Relaxed point defects in ZnIn2SnSb4 (I-42m)

Each is one defect in a periodic cell, named by the atoms that it adds and removes. Nearby atoms may have rearranged, and its site needn't be the most stable one. Unless it was free, the lattice is the bulk crystal's, which may come from another functional.

One interstitial Sb atom (In12Sb25Sn6Zn6, charge -2, atomic moments summing to 0.5 μB), relaxed in r2SCAN:
49
Lattice="3.215 -9.645 -6.4595 3.215 9.645 -6.4595 9.645 -3.215 6.4595" pbc="T T T"
Sb 5.576 -0.941 -10.8
In 9.637 0.034 -9.616
In 6.754 -3.1 -9.289
Sb 4.907 -4.899 -7.964
Sb 4.733 2.067 -7.735
Sb 8.374 -1.555 -7.644
Zn 3.328 -3.332 -6.558
Sn 6.563 -6.497 -6.367
Sn 6.388 0.111 -6.434
Zn 9.588 3.252 -6.38
Sn 6.266 6.347 -6.428
Zn 9.8 -3.232 -6.217
Sb 4.681 -1.671 -4.962
Sb 4.765 -8.075 -4.857
Sb 8.132 -4.715 -4.838
Sb 11.295 -1.658 -4.775
Sb 8.08 1.726 -4.821
Sb 4.52 4.796 -4.809
Sb 13.536 -6.409 -4.361
In 9.6 -6.561 -3.317
In 6.367 -3.154 -3.251
In 3.14 0.031 -3.305
In 6.288 3.249 -3.278
In 12.751 3.238 -3.253
In 3.198 -6.348 -3.211
In 9.588 -0.034 -3.219
In 9.619 6.441 -3.219
In 13.1 -2.884 -3.025
Sb 11.84 -5.288 -2.166
Sb 1.502 -1.544 -1.594
Sb 4.891 1.446 -1.58
Sb 11.209 1.554 -1.566
Sb 7.742 5.034 -1.636
Sb 11.304 -11.295 -1.531
Sb 7.943 -7.899 -1.47
Sb 4.881 -4.851 -1.509
Sb 8 -1.659 -1.532
Sn 9.809 -3.533 -0.264
Sn 9.018 2.893 -0.318
Zn 6.184 -0.367 -0.173
Zn 0.073 0.061 -0.104
Sn 9.651 -9.604 0.043
Zn 12.544 0.114 0.17
Sb 11.336 -7.868 1.544
Sb 7.931 -4.832 1.535
Sb 11.131 -1.633 1.499
Sb 7.576 1.145 1.476
Sb 4.73 -1.625 1.582
In 9.608 0.033 3.168

One interstitial Sn atom (In12Sb24Sn7Zn6, charge +2), loosely relaxed in r2SCAN:
49
Lattice="3.215 -9.645 -6.4595 3.215 9.645 -6.4595 9.645 -3.215 6.4595" pbc="T T T"
In 6.478 -3.125 -9.716
In 6.396 3.21 -9.688
Sb 8.136 -1.639 -7.994
Sb 4.73 1.689 -7.996
Sb 4.876 -4.608 -7.91
Sn 6.427 0.024 -6.456
Zn 9.629 3.215 -6.46
Sn 6.39 6.369 -6.495
Sn 6.449 -6.396 -6.394
Zn 3.244 -3.208 -6.379
Zn 9.619 -3.156 -6.417
Sb 4.727 -8.097 -4.905
Sb 8.114 -4.682 -4.858
Sb 14.544 -4.702 -4.917
Sb 11.159 -1.652 -4.896
Sb 4.727 -1.623 -4.878
Sb 8.102 1.707 -4.898
Sb 4.702 4.746 -4.891
In 12.878 -3.159 -3.265
In 6.392 3.204 -3.256
In 6.412 -9.563 -3.195
In 9.599 -6.392 -3.202
In 6.336 -3.225 -3.221
In 3.131 0.015 -3.24
In 9.64 0.05 -3.231
In 9.479 6.266 -3.065
Sb 11.486 -4.998 -1.641
Sb 1.52 -1.555 -1.559
Sb 7.958 -1.569 -1.596
Sb 11.345 1.534 -1.561
Sb 4.792 1.582 -1.596
Sb 11.331 -11.341 -1.525
Sb 7.97 -7.934 -1.525
Sb 4.876 -4.94 -1.547
Sb 7.83 4.784 -1.407
Sn 9.763 -3.34 -0.161
Zn 6.285 0.07 -0.114
Sn 9.642 -9.624 0.009
Zn 0.055 -0.023 -0.006
Zn 12.863 0.012 -0.013
Sn 9.698 3.202 0.007
Sb 7.948 -4.881 1.536
Sb 11.267 -1.485 1.538
Sb 11.326 -7.951 1.563
Sb 4.81 -1.584 1.597
Sn 7.941 -1.521 1.61
Sb 7.939 1.583 1.565
In 9.635 -6.422 3.214
In 9.75 0.188 3.413

One interstitial In atom (In13Sb24Sn6Zn6, charge +3), relaxed in r2SCAN:
49
Lattice="3.215 -9.645 -6.4595 3.215 9.645 -6.4595 9.645 -3.215 6.4595" pbc="T T T"
In 6.465 -3.183 -9.694
In 9.637 -0.027 -9.723
Sb 4.854 -4.771 -8.021
Sb 8.092 -1.641 -8.004
Sb 4.716 1.725 -8.026
Zn 3.249 -3.318 -6.522
Zn 9.615 -3.138 -6.471
Sn 6.407 0.053 -6.492
Zn 3.235 3.246 -6.467
Zn 9.651 3.162 -6.474
Zn 3.214 -9.582 -6.444
Sn 6.473 -6.475 -6.443
Sn 6.454 6.421 -6.442
Sb 4.662 -1.641 -5.016
Sb 4.76 -8.116 -4.898
Sb 8.109 -4.709 -4.944
Sb 14.595 -4.677 -4.864
Sb 11.205 -1.704 -4.921
Sb 8.071 1.716 -4.913
Sb 4.728 4.764 -4.903
In 6.23 -3.305 -3.401
In 9.634 -0.008 -3.356
In 3.25 -6.442 -3.209
In 12.88 -3.188 -3.23
In 6.413 3.244 -3.248
In 9.64 6.424 -3.223
In 9.463 -6.318 -3.096
In 3.33 -0.125 -3.06
Sb 11.417 -4.98 -1.605
Sb 7.958 -1.705 -1.623
Sb 11.306 1.677 -1.591
Sb 7.876 4.978 -1.576
Sb 11.306 -11.352 -1.545
Sb 7.919 -8.028 -1.536
Sb 4.913 -4.912 -1.518
Sb 1.501 -1.547 -1.478
Sb 4.99 1.527 -1.523
Sn 9.654 -9.649 -0.003
Sn 9.672 -3.422 -0.009
Zn 6.458 -0.045 0.018
In 9.616 -0.004 -0.009
Sn 9.631 3.433 0.004
Sb 11.395 -8.013 1.519
Sb 7.898 -4.97 1.585
Sb 11.338 -1.633 1.588
Sb 4.928 -1.54 1.567
Sb 7.958 1.67 1.624
In 9.813 -6.351 3.083
In 9.64 0.02 3.342

Sb in place of one Zn atom (In12Sb25Sn6Zn5, charge +1, atomic moments summing to 1 μB), relaxed in r2SCAN:
48
Lattice="3.215 -9.645 -6.4595 3.215 9.645 -6.4595 9.645 -3.215 6.4595" pbc="T T T"
In 6.496 -3.231 -9.666
In 6.4 3.247 -9.674
Sb 4.771 -4.704 -7.994
Sb 8.129 -1.654 -8.005
Sb 4.766 1.685 -7.998
Sn 6.563 -6.298 -6.473
Zn 3.227 -3.187 -6.462
Zn 9.699 -3.154 -6.488
Zn 9.63 3.186 -6.466
Sn 6.434 -0.002 -6.437
Sn 6.478 6.334 -6.437
Sb 4.886 -7.942 -4.879
Sb 8.216 -4.63 -4.885
Sb 4.742 -1.688 -4.884
Sb 11.19 -1.634 -4.923
Sb 8.123 1.69 -4.899
Sb 4.722 4.717 -4.912
Sb 14.286 -4.975 -4.781
In 3.271 0.09 -3.254
In 6.432 3.216 -3.251
In 12.776 3.177 -3.275
In 9.604 6.375 -3.265
In 6.44 -9.644 -3.229
In 9.65 -6.404 -3.237
In 6.44 -3.212 -3.227
In 12.805 -3.14 -3.192
In 9.631 -0.005 -3.236
Sb 1.67 -1.673 -1.671
Sb 11.222 -11.208 -1.632
Sb 7.932 -7.903 -1.578
Sb 4.947 -4.943 -1.564
Sb 7.937 4.898 -1.555
Sb 11.336 -4.898 -1.541
Sb 7.957 -1.533 -1.549
Sb 11.323 1.495 -1.549
Sb 4.94 1.551 -1.526
Sn 9.496 3.065 -0.056
Sn 9.609 -9.544 0.013
Sn 9.635 -3.223 -0.009
Zn 6.397 -0.068 -0.015
Zn 12.861 -0.02 -0.018
Sb 12.785 6.286 0.029
Sb 7.934 -4.906 1.527
Sb 11.329 -1.527 1.531
Sb 11.347 -7.921 1.557
Sb 4.869 -1.547 1.557
Sb 7.865 1.434 1.599
In 9.724 0.047 3.211

In in place of one Zn atom (In33Sb64Sn16Zn15, charge +1), relaxed in r2SCAN:
128
Lattice="12.86 12.86 0 -12.86 12.86 0 0 12.86 12.919" pbc="T T T"
In -0.001 0.004 0.006
Zn -6.429 6.441 0.002
Zn 0.003 6.458 0.001
Sn -3.212 9.641 0.005
Sn 3.213 9.643 -0.001
Zn -6.412 12.867 0.002
Zn 6.414 12.872 0
Sn 3.212 16.067 0.006
Sn 9.604 16.11 0.033
Zn 0 19.28 -0.001
Sn 3.253 22.457 0.024
Sb -1.524 4.917 1.544
Sb -7.949 11.333 1.542
Sb -1.525 11.333 1.543
Sb 4.898 11.329 1.548
Sb -1.531 17.754 1.547
Sb 4.904 17.761 1.542
Sb -4.897 7.957 1.558
Sb 1.537 7.964 1.564
Sb -4.893 14.389 1.564
Sb 1.531 14.385 1.56
Sb 7.949 14.384 1.56
Sb -7.942 17.775 1.561
Sb -4.91 20.805 1.574
Sb 1.53 20.801 1.556
Sb -1.632 24.096 1.649
Sb -11.236 14.487 1.654
In 3.213 6.434 3.237
In -0.006 9.646 3.227
In 6.42 9.646 3.232
In -3.211 12.855 3.229
In 3.213 12.859 3.23
In -6.423 16.071 3.236
In -0.002 16.069 3.227
In 6.42 16.079 3.235
In -3.21 19.282 3.233
In 3.223 19.279 3.236
In 9.638 19.294 3.237
In 6.43 22.496 3.232
In 9.598 12.891 3.28
In 12.821 16.117 3.275
In 0.03 22.459 3.269
In 3.26 25.688 3.276
Sb -1.69 8.12 4.914
Sb -4.748 11.172 4.896
Sb 1.685 11.167 4.895
Sb 4.738 14.546 4.914
Sb -8.108 14.556 4.932
Sb -1.694 14.55 4.91
Sb -11.169 17.61 4.918
Sb -4.745 17.603 4.904
Sb 1.68 17.597 4.898
Sb 8.114 17.597 4.902
Sb -8.118 20.977 4.919
Sb -1.696 20.966 4.928
Sb 4.737 20.979 4.916
Sb -4.759 24.019 4.92
Sb 1.68 24.032 4.918
Sb -1.691 27.406 4.938
Zn -3.221 9.652 6.449
Sn 0 12.856 6.44
Zn 3.216 9.656 6.453
Sn 6.426 12.859 6.464
Zn -9.641 16.087 6.47
Zn -3.21 16.087 6.455
Zn 3.22 16.09 6.45
Zn 9.639 16.09 6.471
Sn -6.429 19.285 6.463
Sn 0.005 19.284 6.462
Sn 6.429 19.284 6.46
Sn 12.854 19.287 6.462
Zn -3.211 22.512 6.468
Zn 3.219 22.51 6.468
Sn -0.001 25.715 6.485
Sn 6.433 25.711 6.464
Sb -1.684 11.176 8.001
Sb 1.687 14.546 7.988
Sb -4.749 14.554 7.996
Sb -8.109 17.605 8.023
Sb -1.687 17.614 8.013
Sb 4.746 17.601 8.021
Sb -11.165 20.967 7.994
Sb -4.742 20.974 8.006
Sb 1.686 20.976 8.009
Sb 8.118 20.978 8.004
Sb -8.104 24.023 8.013
Sb -1.684 24.029 8.028
Sb 4.746 24.035 8.021
Sb -4.742 27.402 8.008
Sb 1.692 27.409 8.011
Sb -1.679 30.46 8.022
In 3.254 12.894 9.653
In 0.038 16.116 9.655
In -3.216 19.294 9.693
In 3.218 19.294 9.688
In 9.633 19.278 9.684
In -6.422 22.503 9.693
In 0.004 22.503 9.696
In 6.422 22.495 9.687
In 12.822 22.457 9.651
In -3.216 25.718 9.694
In 3.21 25.716 9.694
In 9.599 25.686 9.654
In -6.424 28.936 9.688
In -0.001 28.928 9.696
In 6.427 28.93 9.694
In 3.208 32.142 9.691
Sb -1.622 14.484 11.273
Sb -7.949 20.801 11.347
Sb -11.238 24.097 11.276
Sb -4.917 17.775 11.368
Sb 1.525 17.777 11.382
Sb -1.533 20.819 11.359
Sb 4.898 20.814 11.365
Sb -4.899 24.189 11.374
Sb 1.524 24.194 11.376
Sb 7.94 24.193 11.38
Sb -7.946 27.241 11.367
Sb -1.531 27.242 11.362
Sb 4.892 27.248 11.358
Sb -4.907 30.62 11.378
Sb 1.527 30.616 11.373
Sb -1.533 33.657 11.365
Sn 3.258 16.111 12.895
Zn 6.433 19.3 12.916
Sn 9.604 22.458 12.897
Zn 0.002 25.73 12.918
Sn -3.214 28.925 12.917

Sn in place of one In atom (In31Sb64Sn17Zn16, charge +1), relaxed in r2SCAN:
128
Lattice="12.86 12.86 0 -12.86 12.86 0 0 12.86 12.919" pbc="T T T"
Sn -3.213 9.647 0.007
Zn 0.003 12.875 0.001
Sn -3.211 16.076 0.006
Sn 3.215 16.068 0.005
Zn 0.001 19.298 0
Sn 3.214 22.498 0.003
Sb -1.537 4.916 1.544
Sb -7.951 11.331 1.537
Sb -1.523 11.338 1.548
Sb 4.907 11.332 1.549
Sb -11.308 14.375 1.546
Sb -7.936 17.764 1.546
Sb -1.52 17.761 1.549
Sb 4.904 17.761 1.545
Sb -1.52 24.174 1.544
Sb -4.896 7.952 1.554
Sb 1.534 7.974 1.556
Sb -4.893 14.386 1.556
Sb 1.531 14.388 1.56
Sb 7.949 14.384 1.559
Sb -4.895 20.817 1.559
Sb 1.535 20.809 1.557
In 3.231 6.445 3.201
In 6.427 9.638 3.227
In -0.001 9.655 3.23
In 9.634 12.834 3.202
In -3.214 12.859 3.234
In 3.212 12.855 3.227
In -6.417 16.069 3.23
In -0.002 16.071 3.23
In 6.412 16.069 3.23
In -3.211 19.284 3.228
In 3.217 19.28 3.233
In -0.003 22.482 3.23
In 6.428 22.5 3.233
Sn 0 28.928 3.234
In 9.625 19.299 3.265
In 3.236 25.699 3.259
Sb -1.694 8.133 4.915
Sb -4.748 11.174 4.9
Sb 1.681 11.176 4.904
Sb -8.105 14.544 4.913
Sb -1.691 14.548 4.91
Sb 4.731 14.542 4.913
Sb -11.166 17.619 4.912
Sb -4.742 17.601 4.902
Sb 1.681 17.6 4.901
Sb 8.093 17.599 4.907
Sb -8.124 20.973 4.923
Sb -1.692 20.97 4.915
Sb 4.738 20.974 4.911
Sb -4.746 24.028 4.907
Sb 1.684 24.013 4.901
Sb -1.707 27.39 4.929
Zn -3.221 9.666 6.464
Zn 3.213 9.663 6.457
Sn -0.004 12.861 6.458
Sn 6.426 12.857 6.457
Zn -3.21 16.085 6.455
Zn 3.213 16.089 6.453
Zn 9.636 16.118 6.472
Sn -6.424 19.284 6.461
Sn 0.003 19.286 6.459
Sn 6.423 19.296 6.471
Sn 12.832 19.304 6.478
Zn -3.21 22.51 6.46
Zn 3.225 22.509 6.465
Sn 0.028 25.701 6.476
Sn 6.437 25.714 6.47
Zn 3.227 28.913 6.468
Sb -1.681 11.174 8.017
Sb -4.734 14.549 8.006
Sb 1.692 14.545 7.998
Sb -8.117 17.604 8.012
Sb -1.682 17.602 8.013
Sb 4.744 17.6 8.017
Sb -11.164 20.977 8.007
Sb -4.738 20.974 8.009
Sb 1.691 20.975 8.004
Sb 8.122 20.98 8.008
Sb -8.112 24.031 8.018
Sb -1.684 24.029 8.021
Sb 4.749 24.031 8.019
Sb -4.735 27.397 8.003
Sb 1.693 27.406 8.02
Sb -1.684 30.462 8.035
In 3.209 12.857 9.683
In 0.003 16.072 9.676
In 6.436 16.079 9.688
In -3.215 19.281 9.687
In 3.219 19.294 9.685
In 9.635 19.294 9.697
In -6.429 22.499 9.69
In 0.008 22.495 9.695
In 6.431 22.502 9.691
In 12.856 22.505 9.693
In -3.214 25.716 9.696
In 3.22 25.709 9.696
In 9.636 25.709 9.685
In 0.003 28.93 9.705
In 6.428 28.925 9.687
In 3.211 32.141 9.694
Sb -1.531 14.387 11.347
Sb -4.906 17.761 11.373
Sb 1.524 17.764 11.36
Sb -7.963 20.816 11.359
Sb -1.538 20.81 11.37
Sb 4.9 20.818 11.361
Sb -11.331 24.195 11.378
Sb -4.906 24.188 11.372
Sb 1.521 24.194 11.374
Sb 7.952 24.19 11.372
Sb -7.962 27.242 11.359
Sb -1.534 27.245 11.366
Sb 4.898 27.247 11.363
Sb -4.904 30.619 11.377
Sb 1.526 30.619 11.38
Sb -1.529 33.674 11.363
Sn 3.232 16.102 12.905
Zn -6.433 19.298 12.915
Zn 0.032 19.311 12.911
Zn 6.44 19.31 12.912
Sn 3.222 22.511 12.913
Sn 9.641 22.497 12.913
Zn -6.422 25.734 12.916
Zn 6.425 25.725 12.912
Zn 12.83 25.725 12.907
Sn 9.633 28.908 12.909

Sn in place of one Zn atom (In32Sb64Sn17Zn15, charge +2), relaxed in r2SCAN:
128
Lattice="12.86 12.86 0 -12.86 12.86 0 0 12.86 12.919" pbc="T T T"
Zn -6.428 6.443 0.002
Zn 0.001 6.47 -0.001
Sn -3.212 9.648 0.013
Zn -6.401 12.872 0.004
Sn 3.214 16.07 0.01
Zn 0.001 19.269 -0.001
Sn 0.001 25.721 0.006
Sn 9.599 16.121 0.067
Sn 3.263 22.455 0.056
Sb -7.926 11.332 1.548
Sb -1.518 11.337 1.547
Sb 4.897 11.329 1.548
Sb -1.526 17.751 1.548
Sb 4.906 17.764 1.541
Sb -1.528 4.939 1.55
Sb -4.9 7.959 1.556
Sb 1.534 7.966 1.558
Sb -4.888 14.389 1.561
Sb 1.53 14.385 1.557
Sb 7.926 14.389 1.561
Sb -7.946 17.768 1.561
Sb -4.906 20.807 1.579
Sb 1.531 20.787 1.556
Sb -11.226 14.502 1.668
Sb -1.642 24.085 1.671
In 3.209 6.439 3.229
In -0.008 9.644 3.226
In 6.414 9.647 3.229
In -3.211 12.851 3.23
In 3.213 12.861 3.227
In -6.42 16.065 3.231
In 0.002 16.068 3.227
In 6.414 16.092 3.245
In -3.206 19.273 3.232
In 3.231 19.276 3.243
In 9.626 19.302 3.247
In 6.438 22.489 3.245
In 9.581 12.926 3.292
In 12.789 16.134 3.286
In 0.064 22.445 3.286
In 3.272 25.655 3.286
Sb -1.691 8.12 4.912
Sb -4.748 11.175 4.901
Sb 1.685 11.169 4.892
Sb -1.693 14.549 4.906
Sb 4.735 14.546 4.911
Sb -8.113 14.556 4.925
Sb -11.166 17.61 4.912
Sb -4.747 17.599 4.906
Sb 1.681 17.599 4.898
Sb 8.11 17.604 4.908
Sb -8.121 20.974 4.918
Sb -1.701 20.966 4.927
Sb 4.737 20.978 4.917
Sb -4.759 24.017 4.918
Sb 1.683 24.034 4.939
Sb -1.694 27.41 4.95
Zn -3.229 9.646 6.442
Zn 3.212 9.66 6.448
Sn 0.001 12.858 6.432
Zn 3.227 16.101 6.445
Sn 6.429 12.874 6.464
Zn -9.645 16.085 6.47
Zn -3.208 16.083 6.453
Zn 9.634 16.102 6.476
Sn -6.427 19.288 6.462
Sn 0.014 19.288 6.463
Sn 6.429 19.292 6.461
Sn 12.848 19.29 6.462
Zn -3.207 22.52 6.471
Zn 3.229 22.507 6.476
Sn 0 25.721 6.492
Sn 6.433 25.712 6.465
Sb -1.684 11.172 7.983
Sb 1.694 14.548 7.972
Sb -4.741 14.556 8.002
Sb -8.11 17.603 8.018
Sb -1.689 17.608 8.014
Sb 4.749 17.605 8.013
Sb -11.158 20.968 7.996
Sb -4.736 20.975 8.006
Sb 1.692 20.98 8.01
Sb 8.121 20.977 8.003
Sb -8.103 24.019 8.009
Sb -1.684 24.031 8.031
Sb 4.748 24.035 8.021
Sb -4.736 27.407 8.012
Sb 1.695 27.41 8.017
Sb -1.68 30.462 8.023
In 3.274 12.925 9.637
In 0.072 16.129 9.641
In 12.793 22.443 9.636
In 9.589 25.651 9.642
In 6.444 16.092 9.677
In -3.208 19.296 9.695
In 3.232 19.302 9.676
In 9.625 19.275 9.677
In -6.414 22.507 9.694
In 0.007 22.504 9.696
In 6.419 22.487 9.677
In -3.215 25.722 9.696
In 3.211 25.712 9.693
In -0.003 28.929 9.695
In 6.421 28.923 9.694
In 3.205 32.134 9.691
Sb -1.633 14.497 11.259
Sb -7.953 20.807 11.344
Sb -11.222 24.084 11.255
Sb -4.911 17.766 11.363
Sb 1.529 17.797 11.373
Sb -1.534 20.827 11.364
Sb 4.901 20.817 11.366
Sb -4.898 24.19 11.376
Sb 1.521 24.196 11.375
Sb 7.924 24.188 11.376
Sb -1.529 27.245 11.363
Sb 4.889 27.247 11.362
Sb -7.927 27.25 11.362
Sb -4.906 30.623 11.38
Sb 1.527 30.611 11.373
Sb -1.533 33.644 11.364
Sn 3.264 16.123 12.861
Zn 6.432 19.303 12.915
Sn 3.213 22.506 12.912
Sn 9.597 22.453 12.869
Zn 0.002 25.733 12.917
Zn 6.402 25.73 12.917
Sn -3.212 28.93 12.914

In in place of one Sn atom (In33Sb64Sn15Zn16, charge -1), relaxed in r2SCAN:
128
Lattice="12.86 12.86 0 -12.86 12.86 0 0 12.86 12.919" pbc="T T T"
Sn -9.653 16.065 0.009
Sn 9.644 16.077 0.004
Sn -3.209 22.509 0.007
Sn 3.217 22.504 0.008
Zn 0 25.734 0.018
Sb -1.516 4.905 1.541
Sb -7.951 11.341 1.543
Sb -1.524 11.331 1.536
Sb 4.906 11.33 1.543
Sb -7.955 17.76 1.545
Sb -1.526 17.761 1.543
Sb 4.905 17.763 1.546
Sb -4.9 7.959 1.559
Sb 1.534 7.956 1.557
Sb -11.329 14.387 1.58
Sb -4.899 14.39 1.557
Sb 1.531 14.386 1.551
Sb 7.958 14.384 1.55
Sb -4.898 20.818 1.557
Sb 1.526 20.815 1.553
Sb -1.526 24.192 1.563
In -0.007 9.641 3.225
In -3.217 12.851 3.225
In 3.217 12.86 3.226
In 9.656 12.89 3.242
In -6.44 16.065 3.236
In 0.001 16.074 3.226
In 6.433 16.073 3.225
In 12.821 16.058 3.246
In -9.65 19.278 3.236
In -3.209 19.291 3.234
In 3.215 19.293 3.227
In 9.646 19.28 3.225
In -6.428 22.507 3.234
In 0.03 22.513 3.241
In 6.417 22.501 3.228
In 3.201 25.679 3.247
Sb -1.689 8.111 4.911
Sb -4.753 11.172 4.9
Sb 1.682 11.173 4.899
Sb -8.136 14.542 4.914
Sb -1.694 14.547 4.908
Sb 4.741 14.548 4.911
Sb -11.18 17.587 4.901
Sb -4.753 17.606 4.9
Sb 1.679 17.609 4.901
Sb 8.113 17.601 4.903
Sb -8.119 20.973 4.91
Sb -1.692 20.99 4.909
Sb 4.734 20.976 4.92
Sb -4.736 24.035 4.899
Sb 1.669 24.036 4.919
Sb -1.688 27.395 4.929
Zn 9.658 16.076 6.433
Sn 6.431 19.288 6.447
Zn 3.201 22.526 6.435
Zn -3.216 9.654 6.453
Zn 3.22 9.656 6.456
Sn -0.001 12.861 6.46
Zn -3.218 16.091 6.455
Zn 3.216 16.092 6.454
Sn -6.43 19.29 6.47
Sn -0.004 19.302 6.46
Zn -3.203 22.532 6.481
Sn -6.42 25.721 6.458
In 0.001 25.72 6.459
Sn 6.419 25.717 6.46
Zn 3.208 28.937 6.485
Sn 0.003 32.139 6.46
Sb -1.683 11.172 8.017
Sb -4.742 14.545 8.002
Sb 1.693 14.549 8.007
Sb -8.111 17.603 8.014
Sb -1.684 17.607 8.015
Sb 4.751 17.605 8.014
Sb -11.167 20.975 8.005
Sb -4.736 20.98 7.997
Sb 1.686 20.988 8.009
Sb 8.12 20.972 8.003
Sb -8.108 24.035 8.015
Sb -1.671 24.04 7.998
Sb 4.734 24.032 8.018
Sb -4.724 27.403 8.005
Sb 1.688 27.396 7.989
Sb -1.677 30.448 8.017
In -0.004 16.073 9.691
In -3.219 19.294 9.688
In 3.207 19.29 9.68
In -12.854 22.502 9.692
In -6.422 22.502 9.69
In -0.035 22.513 9.677
In 6.426 22.504 9.681
In -9.647 25.712 9.692
In -3.203 25.681 9.673
In 3.201 25.746 9.675
In 9.642 25.72 9.69
In -6.423 28.925 9.68
In 0.038 28.916 9.673
In 6.427 28.93 9.69
In -3.21 32.139 9.68
In 3.214 32.141 9.692
Sb -1.533 27.247 11.34
Sb -1.532 14.386 11.366
Sb -4.906 17.762 11.368
Sb 1.526 17.76 11.372
Sb -7.964 20.821 11.359
Sb -1.529 20.814 11.363
Sb 4.895 20.817 11.358
Sb -11.339 24.195 11.381
Sb -4.909 24.198 11.374
Sb 1.524 24.19 11.356
Sb 7.954 24.187 11.37
Sb 4.899 27.243 11.363
Sb -7.963 27.25 11.36
Sb -4.905 30.619 11.368
Sb 1.518 30.623 11.375
Sb -1.535 33.678 11.359
Zn -6.43 19.303 12.914
Zn 0.002 19.302 12.914
Zn 6.431 19.301 12.913
Sn -3.221 22.501 12.913
Sn 3.208 22.508 12.913
Zn -6.43 25.733 12.914
Zn 0 25.732 12.898
Zn 6.431 25.731 12.912
Sn -3.209 28.926 12.911
Sn 3.216 28.936 12.915
Zn 0.001 32.162 12.913

Zn in place of one In atom (In31Sb64Sn16Zn17, charge -1), relaxed in r2SCAN:
128
Lattice="12.86 12.86 0 -12.86 12.86 0 0 12.86 12.919" pbc="T T T"
Sn -3.18 3.232 0.039
Zn -0.035 6.403 0.048
Zn 6.429 6.442 0
Sn 3.208 9.634 0.008
Zn -12.823 12.918 0.046
Zn 6.439 12.875 0
Sn -9.684 16.045 0.043
Sn -3.206 22.512 0.007
Sb -1.524 11.329 1.543
Sb 4.905 11.331 1.541
Sb -7.971 17.767 1.537
Sb -1.526 17.765 1.541
Sb 4.908 17.761 1.546
Sb -1.528 24.211 1.547
Sb -1.441 4.799 1.639
Sb -4.888 7.95 1.567
Sb 1.535 7.943 1.563
Sb -7.969 11.343 1.552
Sb -4.901 14.391 1.56
Sb 1.536 14.388 1.559
Sb 7.976 14.385 1.555
Sb -4.894 20.824 1.557
Sb 1.531 20.825 1.561
Sb -11.427 14.492 1.667
Zn -0.008 3.222 3.221
In -3.17 6.397 3.199
In -6.434 9.644 3.226
In -0.006 9.629 3.231
In 6.424 9.641 3.233
In -9.69 12.892 3.2
In -3.217 12.855 3.23
In 3.223 12.857 3.233
In -6.452 16.076 3.225
In -0.003 16.075 3.229
In 6.447 16.073 3.227
In -3.217 19.29 3.232
In 3.219 19.292 3.23
In -0.001 22.524 3.23
In -9.682 19.237 3.263
In -3.179 25.765 3.263
Sb -11.277 17.501 4.802
Sb -1.583 27.503 4.806
Sb -1.693 8.106 4.92
Sb -4.749 11.17 4.904
Sb 1.681 11.169 4.897
Sb -8.135 14.545 4.913
Sb -1.691 14.547 4.916
Sb 4.748 14.552 4.913
Sb -4.753 17.598 4.896
Sb 1.685 17.603 4.901
Sb 8.131 17.604 4.897
Sb -8.133 20.964 4.906
Sb -1.689 20.985 4.911
Sb 4.744 20.978 4.918
Sb -4.737 24.042 4.887
Sb 1.688 24.042 4.906
Zn -9.683 16.116 6.411
Sn -12.831 19.248 6.417
Sn -0.022 25.755 6.417
Zn -3.164 28.914 6.407
Zn 3.215 9.649 6.456
Zn -3.21 9.653 6.459
Sn -6.437 12.863 6.455
Sn 0.003 12.856 6.465
Zn -3.216 16.088 6.459
Zn 3.222 16.087 6.46
Sn -6.437 19.286 6.459
Sn -0.002 19.29 6.463
Sn 6.439 19.278 6.455
Zn -3.213 22.524 6.456
Zn 3.216 22.521 6.457
Sn -6.422 25.715 6.461
Sb -1.682 11.176 8.024
Sb -4.742 14.545 8.006
Sb 1.689 14.553 8.011
Sb -8.126 17.593 8.001
Sb -1.68 17.601 8.024
Sb 4.75 17.607 8.023
Sb -11.182 20.967 7.993
Sb -4.74 20.976 8.001
Sb 1.691 20.976 8.007
Sb 8.117 20.976 8.005
Sb -8.115 24.035 8.018
Sb -1.669 24.044 8.007
Sb 4.753 24.034 8.022
Sb -4.725 27.42 7.985
Sb 1.694 27.403 7.988
Sb -1.682 30.466 7.999
In -3.21 12.866 9.7
In -6.432 16.079 9.687
In 0.003 16.075 9.711
In -9.65 19.287 9.676
In -3.219 19.289 9.696
In 3.204 19.281 9.701
In -12.851 22.506 9.693
In -6.43 22.503 9.689
In -0.006 22.498 9.695
In 6.433 22.503 9.693
In -9.646 25.719 9.698
In -3.218 25.72 9.677
In 3.207 25.723 9.681
In -6.423 28.928 9.687
In 0.005 28.934 9.668
In -3.209 32.143 9.679
Sb -1.528 27.249 11.349
Sb -1.532 14.384 11.376
Sb -4.895 17.753 11.383
Sb 1.524 17.767 11.397
Sb -7.965 20.811 11.355
Sb -1.527 20.803 11.377
Sb 4.896 20.819 11.359
Sb -11.347 24.211 11.391
Sb -4.907 24.2 11.371
Sb 1.528 24.191 11.372
Sb 7.958 24.192 11.373
Sb 4.899 27.242 11.355
Sb -7.974 27.261 11.368
Sb -4.904 30.628 11.37
Sb 1.523 30.622 11.368
Sb -1.535 33.68 11.356
Zn -6.422 19.301 12.914
Sn -9.644 22.507 12.914
Sn -3.22 22.499 12.916
Zn -6.438 25.735 12.914
Zn 0.002 25.731 12.911
Sn -3.216 28.93 12.913
Sn 3.219 28.932 12.914
Zn 0.003 32.167 12.911
